Relaxed structures: C2/m Zn2V2O7(021) on P-3m1 HfS2(0001)

2 cells of Zn2V2O7(021) on 7 of HfS2(0001), with [100] along [1-100]; the film is strained by +1.5% and −4.9% in the plane and +2.5% along its normal. The learned potential PET-MAD placed the film on the substrate, for up to three pairs of terminations. DFT then relaxed up to 6 Å on each side of the interface, with the rest of the substrate held and the rest of the film rigid, and the same atoms of each slab alone.

The interface (28 Hf, 84 O, 56 S, 24 V and 24 Zn atoms), relaxed in r2SCAN+rVV10:
216
Lattice="0 6.287 0 -12.7044 -3.1435 0 0 0 56" pbc="T T F"
S -10.891 -2.104 6.689
S -9.076 1.04 6.689
S -5.446 1.04 6.689
S -1.817 1.04 6.689
S -7.261 4.183 6.689
S -3.631 4.183 6.689
S -0.002 4.183 6.689
Hf -10.895 -0.014 8.125
Hf -7.265 -0.014 8.125
Hf -3.635 -0.014 8.125
Hf -9.08 3.13 8.125
Hf -5.45 3.13 8.125
Hf -1.82 3.13 8.125
Hf -0.005 6.273 8.125
S -9.078 -1.055 9.559
S -5.448 -1.055 9.559
S -10.893 2.088 9.559
S -7.263 2.088 9.559
S -3.633 2.088 9.559
S -0.003 2.088 9.559
S -1.818 5.232 9.559
S -10.889 -2.096 12.57
S -9.075 1.048 12.57
S -5.445 1.048 12.57
S -1.815 1.048 12.57
S -7.26 4.191 12.57
S -3.63 4.191 12.57
S 0 4.191 12.57
Hf -10.889 0 14.006
Hf -7.26 0 14.006
Hf -3.63 0 14.006
Hf 0 0 14.006
Hf -9.075 3.143 14.006
Hf -5.445 3.143 14.006
Hf -1.815 3.143 14.006
S -9.075 -1.048 15.442
S -5.445 -1.048 15.442
S -10.889 2.096 15.442
S -7.26 2.096 15.442
S -3.63 2.096 15.442
S 0 2.096 15.442
S -1.815 5.239 15.442
S -10.889 -2.096 18.456
S -9.075 1.048 18.456
S -5.445 1.048 18.456
S -1.815 1.048 18.456
S -7.26 4.191 18.456
S -3.63 4.191 18.456
S 0 4.191 18.456
Hf -10.889 0 19.892
Hf -7.26 0 19.892
Hf -3.63 0 19.892
Hf 0 0 19.892
Hf -9.075 3.143 19.892
Hf -5.445 3.143 19.892
Hf -1.815 3.143 19.892
S -9.075 -1.048 21.327
S -5.445 -1.048 21.327
S -10.889 2.096 21.327
S -7.26 2.096 21.327
S -3.63 2.096 21.327
S 0 2.096 21.327
S -1.815 5.239 21.327
S -10.887 -2.094 24.289
S -9.056 1.088 24.303
S -1.833 1.087 24.342
S -7.242 4.219 24.346
S -0.035 4.217 24.311
S -5.443 1.083 24.352
S -3.634 4.209 24.366
Hf -10.894 0.026 25.686
Hf -0.003 0.026 25.746
Hf -7.267 0.032 25.777
Hf -3.631 0.024 25.783
Hf -9.076 3.176 25.759
Hf -5.452 3.169 25.811
Hf -1.816 3.168 25.812
S -12.655 -1.038 27.16
S -9.119 -1.003 27.155
S -5.45 -1.008 27.23
S -10.891 2.108 27.194
S -7.282 2.12 27.224
S -3.636 2.114 27.245
S -1.803 5.282 27.218
O -7.577 -1.829 29.402
O -1.422 3.055 29.391
O -6.158 1.065 30.63
O -12.525 2.629 30.644
O -2.35 0.771 30.717
O -8.699 2.311 30.722
V -8.204 4.235 30.826
O -10.091 -1.961 30.881
V -1.895 2.726 30.851
Zn -4.308 0.923 31.022
Zn -10.665 2.495 30.983
O -3.76 2.759 30.993
O -8.357 -0.305 31.491
V -7.581 1.186 31.495
V -1.242 5.936 31.506
O -2.036 4.452 31.57
Zn -11.245 -0.748 31.67
Zn -4.925 3.982 31.726
O -0.467 2.3 31.823
O -6.843 3.829 31.889
O -10.79 1.058 32.33
O -4.479 -0.503 32.355
O -1.008 0.01 33.183
O -7.362 1.522 33.181
O -11.232 -1.052 33.763
O -4.893 3.675 33.8
Zn -0.542 1.847 33.885
Zn -6.913 3.377 33.904
V -4.513 -0.456 34.11
V -10.857 1.119 34.081
O -8.414 -1.685 34.262
O -4.042 1.232 34.331
O -10.387 2.801 34.326
O -2.065 3.028 34.251
O -12.376 1.032 34.715
V -10.012 -1.842 34.768
O -6.015 -0.539 34.775
V -3.659 2.868 34.77
Zn -7.651 0.499 34.862
Zn -1.289 5.242 34.856
O -9.626 0.412 35.12
O -3.259 5.138 35.127
O -0.669 0.811 35.645
O -7.021 2.383 35.645
O -10.244 -1.759 36.456
O -3.892 2.957 36.456
O -7.651 0.234 36.96
O -1.298 4.949 36.96
Zn -9.65 0.158 37.24
Zn -3.298 4.873 37.24
V -0.89 0.915 37.343
V -7.242 2.487 37.343
O -4.873 -0.269 37.463
O -11.225 1.303 37.463
O -0.502 2.578 37.685
O -6.854 4.15 37.685
O -2.467 0.7 37.887
O -8.82 2.271 37.887
V -6.445 -0.476 38.014
V -0.093 4.239 38.014
Zn -4.03 1.86 38.112
Zn -10.382 3.432 38.112
O -12.381 -2.935 38.388
O -6.029 1.781 38.388
O -9.787 -0.934 38.903
O -3.435 3.781 38.903
O -6.657 -0.361 39.714
O -0.305 4.354 39.714
O -4.064 1.632 40.218
O -10.416 3.204 40.218
Zn -6.064 1.556 40.498
Zn -12.416 3.128 40.498
V -10.008 -0.83 40.601
V -3.656 3.885 40.601
O -1.286 1.129 40.721
O -7.638 2.701 40.721
O -3.267 -0.739 40.943
O -9.62 0.832 40.943
O -11.585 -1.046 41.145
O -5.233 3.669 41.145
V -2.859 0.922 41.272
V -9.211 2.493 41.272
Zn -6.796 -1.457 41.371
Zn -0.443 3.258 41.371
O -8.795 -1.537 41.646
O -2.443 3.179 41.646
O -6.2 0.464 42.161
O -12.553 2.036 42.161
O -3.071 1.037 42.972
O -9.423 2.609 42.972
O -0.465 3.001 43.475
O -6.817 4.572 43.475
Zn -8.791 -1.828 43.76
V -6.439 0.522 43.845
Zn -2.439 2.887 43.76
V -0.086 5.238 43.845
O -10.438 -0.798 43.866
O -4.086 3.918 43.866
O -12.439 -2.542 44.299
O -8.039 0.363 44.342
O -6.087 2.173 44.299
O -1.687 5.078 44.342
V -11.944 -0.867 44.51
V -5.592 3.849 44.51
Zn -3.171 0.017 44.746
Zn -9.523 1.589 44.746
O -5.193 -0.256 44.828
O -11.545 1.316 44.828
O -2.693 1.844 45.438
O -9.045 3.416 45.438
O -11.999 -0.791 46.261
O -5.646 3.924 46.261
O -3.275 -0.461 46.8
O -9.627 1.111 46.8
Zn -5.184 -0.566 46.917
Zn -11.536 1.006 46.917
V -2.515 2.185 47.135
V -8.868 3.756 47.135
O -8.108 -1.037 47.16
O -1.756 3.678 47.16
Zn -12.155 -2.248 47.54
Zn -5.803 2.467 47.54
O -6.364 0.646 47.646
O -0.011 5.362 47.646
V -8.232 0.707 47.84
V -1.879 5.422 47.84
O -1.404 1.072 47.926
O -7.756 2.644 47.926
O -10.308 -2.407 47.96
O -3.956 2.309 47.96
O -8.735 0.463 49.307
O -2.383 5.178 49.307

The strained slab of C2/m Zn2V2O7(021) alone (84 O, 24 V and 24 Zn atoms), relaxed in r2SCAN+rVV10:
132
Lattice="0 6.287 0 -12.7044 -3.1435 0 0 0 33.6" pbc="T T F"
O -7.7 -1.767 6.801
O -1.348 2.948 6.801
O -2.33 0.755 8.187
O -6.121 1.095 8.159
O -8.683 2.326 8.187
O -12.473 2.667 8.159
V -8.204 -2.02 8.266
V -1.852 2.696 8.266
O -10.071 -1.952 8.441
O -3.719 2.763 8.441
Zn -4.275 0.936 8.56
Zn -10.627 2.508 8.56
O -8.328 -0.279 8.964
V -7.567 1.216 8.982
O -1.976 4.436 8.964
V -1.215 5.931 8.982
Zn -11.25 -0.746 9.187
Zn -4.898 3.97 9.187
O -0.462 2.28 9.302
O -6.815 3.852 9.302
O -4.429 -0.523 9.845
O -10.781 1.048 9.845
O -1.037 -0.011 10.675
O -7.389 1.56 10.675
O -11.246 -1.058 11.275
O -4.894 3.657 11.275
Zn -0.559 1.823 11.367
Zn -6.911 3.395 11.367
V -4.501 -0.456 11.596
V -10.853 1.116 11.596
O -8.414 -1.685 11.741
O -2.062 3.03 11.741
O -4.027 1.225 11.822
O -10.379 2.797 11.823
O -6.018 -0.536 12.229
O -12.37 1.035 12.229
V -10.01 -1.844 12.261
Zn -7.645 0.514 12.349
V -3.658 2.871 12.261
Zn -1.293 5.23 12.349
O -9.62 0.404 12.624
O -3.268 5.12 12.624
O -0.666 0.801 13.137
O -7.018 2.373 13.137
O -10.241 -1.769 13.948
O -3.889 2.946 13.948
O -7.647 0.224 14.452
O -1.295 4.939 14.452
Zn -9.647 0.148 14.733
Zn -3.295 4.863 14.733
V -0.887 0.905 14.835
V -7.239 2.477 14.835
O -4.87 -0.279 14.955
O -11.222 1.293 14.955
O -0.499 2.568 15.177
O -6.851 4.14 15.177
O -2.464 0.69 15.379
O -8.817 2.261 15.379
V -6.442 -0.487 15.506
V -0.09 4.229 15.506
Zn -4.027 1.85 15.605
Zn -10.379 3.422 15.605
O -12.378 -2.945 15.88
O -6.026 1.771 15.88
O -9.784 -0.944 16.395
O -3.432 3.771 16.395
O -6.654 -0.371 17.207
O -0.302 4.344 17.207
O -4.061 1.622 17.711
O -10.413 3.193 17.711
Zn -6.061 1.546 17.991
Zn -12.413 3.118 17.991
V -10.005 -0.84 18.094
V -3.653 3.875 18.094
O -1.283 1.119 18.213
O -7.635 2.691 18.213
O -3.264 -0.749 18.435
O -9.616 0.822 18.435
O -11.582 -1.056 18.637
O -5.23 3.659 18.637
V -2.856 0.911 18.764
V -9.208 2.483 18.764
Zn -6.793 -1.467 18.863
Zn -0.44 3.248 18.863
O -8.792 -1.547 19.139
O -2.439 3.169 19.139
O -6.197 0.454 19.653
O -12.549 2.026 19.653
O -3.068 1.027 20.465
O -9.42 2.599 20.465
O -0.462 2.99 20.968
O -6.814 4.562 20.968
Zn -8.788 -1.838 21.253
V -6.435 0.512 21.337
Zn -2.436 2.877 21.253
V -0.083 5.228 21.337
O -10.435 -0.808 21.358
O -4.083 3.908 21.358
O -12.436 -2.552 21.791
O -8.036 0.352 21.834
O -6.084 2.163 21.791
O -1.684 5.068 21.834
V -11.941 -0.877 22.002
V -5.589 3.839 22.002
Zn -3.168 0.007 22.238
Zn -9.52 1.579 22.238
O -5.19 -0.266 22.321
O -11.542 1.306 22.321
O -2.69 1.834 22.93
O -9.042 3.406 22.93
O -11.995 -0.801 23.753
O -5.643 3.914 23.753
O -3.272 -0.471 24.293
O -9.624 1.101 24.293
Zn -5.181 -0.576 24.41
Zn -11.533 0.996 24.41
V -2.512 2.175 24.627
V -8.865 3.746 24.627
O -8.105 -1.047 24.653
O -1.753 3.668 24.653
Zn -12.152 -2.258 25.032
Zn -5.8 2.457 25.032
O -6.36 0.636 25.139
O -0.008 5.352 25.139
V -8.229 0.697 25.333
V -1.876 5.412 25.333
O -1.401 1.062 25.419
O -7.753 2.634 25.419
O -10.305 -2.417 25.452
O -3.953 2.299 25.452
O -8.732 0.453 26.799
O -2.38 5.168 26.799
